Relaxed structures: I4/mmm In(110) on P63/mmc Tm(10-11)

6 cells of In(110) on 3 of Tm(10-11), with [1-11] along [2-1-1-3]; the film is strained by +3.2% and −2.0% in the plane and −0.9% along its normal. The learned potential PET-MAD placed the film on the substrate, for up to three pairs of terminations. DFT then relaxed up to 6 Å on each side of the interface, with the rest of the substrate held and the rest of the film rigid, and the same atoms of each slab alone.

The interface (In30Tm30), relaxed in r2SCAN+rVV10:
60
Lattice="1.7739 6.2926 0 -10.6436 0 0 0 0 38.4" pbc="T T F"
Tm -7.091 1.013 7.673
Tm -3.543 1.013 7.673
Tm 0.005 1.013 7.673
Tm -7.097 4.383 8.109
Tm -3.549 4.383 8.109
Tm -0.001 4.383 8.109
Tm -8.868 2.489 10.33
Tm -5.32 2.489 10.33
Tm -1.772 2.489 10.33
Tm -8.872 5.866 10.797
Tm -5.324 5.866 10.797
Tm -1.776 5.866 10.797
Tm -7.096 3.99 13.172
Tm -3.548 3.99 13.172
Tm 0 3.99 13.172
Tm -8.87 1.094 13.618
Tm -5.322 1.094 13.618
Tm -1.774 1.094 13.618
Tm -8.87 5.475 15.905
Tm -5.324 5.479 15.905
Tm -1.775 5.483 15.888
Tm -7.087 2.583 16.266
Tm -3.539 2.584 16.255
Tm 0.009 2.578 16.253
Tm -8.869 0.693 18.479
Tm -5.309 0.699 18.468
Tm -1.77 0.697 18.467
Tm -8.867 4.065 19.047
Tm -1.758 4.075 18.99
Tm -5.297 4.084 19.053
In -7.071 1.997 20.844
In -3.5 2.01 20.866
In -0.03 1.986 20.856
In -7.135 5.488 21.327
In -3.439 5.51 21.33
In -0.054 5.486 21.318
In -8.913 3.376 23.019
In -5.282 3.464 22.998
In -1.731 3.454 23.163
In -7.162 0.46 23.42
In -0.131 0.404 23.496
In -3.61 0.529 23.623
In -9.003 0.705 25.889
In -1.612 1.754 25.889
In -4.864 2.803 25.889
In -8.116 3.851 25.889
In -0.725 4.9 25.889
In -3.977 5.949 25.889
In -3.683 0.698 28.195
In -6.935 1.747 28.195
In 0.456 2.795 28.195
In -2.796 3.844 28.195
In -6.048 4.893 28.195
In 1.343 5.942 28.195
In -9.004 0.701 30.524
In -1.613 1.75 30.524
In -4.865 2.799 30.524
In -8.117 3.847 30.524
In -0.726 4.896 30.524
In -3.978 5.945 30.524

The strained slab of I4/mmm In(110) alone (In30), relaxed in r2SCAN+rVV10:
30
Lattice="1.7739 6.2926 0 -10.6436 0 0 0 0 22.4" pbc="T T F"
In -8.786 0.364 6.478
In -1.397 1.431 6.474
In -4.641 2.489 6.477
In -7.899 3.509 6.473
In -0.511 4.575 6.475
In -3.764 5.637 6.475
In -3.455 0.427 8.833
In -6.706 1.482 8.833
In 0.678 2.503 8.829
In -2.57 3.575 8.832
In -5.821 4.625 8.835
In 1.564 5.648 8.825
In -8.751 0.61 11.206
In -1.36 1.659 11.206
In -4.612 2.708 11.206
In -7.864 3.756 11.206
In -0.472 4.805 11.206
In -3.725 5.854 11.206
In -3.43 0.603 13.512
In -6.683 1.652 13.512
In 0.709 2.7 13.512
In -2.543 3.749 13.512
In -5.796 4.798 13.512
In 1.596 5.847 13.512
In -8.752 0.606 15.84
In -1.36 1.655 15.84
In -4.613 2.704 15.84
In -7.865 3.752 15.84
In -0.473 4.801 15.84
In -3.726 5.85 15.84
